Relaxed structures: YPbPS

Biaxial strain was applied to YPbPS in the (001) plane. Positive strain is tensile. Indices refer to the conventional cell of the ordered crystal (P4/mmm). The atoms and the rest of the lattice relaxed, so that the only stress is the imposed one.

YPbPS (P4/mmm), -1.5% biaxial strain in the (001) plane, relaxed in PBE (Quantum ESPRESSO):
{"group": "P4/mmm", "cell": {"a": 4.046, "c": 5.863}, "sites": [["P", "1c", 0.5, 0.5, 0], ["Pb", "1d", 0.5, 0.5, 0.5], ["S", "1b", 0, 0, 0.5], ["Y", "1a", 0, 0, 0]]}

YPbPS (P4/mmm), -3% biaxial strain in the (001) plane, relaxed in PBE (Quantum ESPRESSO):
{"group": "P4/mmm", "cell": {"a": 3.984, "c": 5.887}, "sites": [["P", "1c", 0.5, 0.5, 0], ["Pb", "1d", 0.5, 0.5, 0.5], ["S", "1b", 0, 0, 0.5], ["Y", "1a", 0, 0, 0]]}

YPbPS (P4/mmm), -4.5% biaxial strain in the (001) plane, relaxed in PBE (Quantum ESPRESSO):
{"group": "P4/mmm", "cell": {"a": 3.923, "c": 5.916}, "sites": [["P", "1c", 0.5, 0.5, 0], ["Pb", "1d", 0.5, 0.5, 0.5], ["S", "1b", 0, 0, 0.5], ["Y", "1a", 0, 0, 0]]}

YPbPS (P4/mmm), -4.5% biaxial strain in the (001) plane, other dimensions held, relaxed in PBE (Quantum ESPRESSO):
{"group": "P4/mmm", "cell": {"a": 3.923, "c": 5.84}, "sites": [["P", "1c", 0.5, 0.5, 0], ["Pb", "1d", 0.5, 0.5, 0.5], ["S", "1b", 0, 0, 0.5], ["Y", "1a", 0, 0, 0]]}
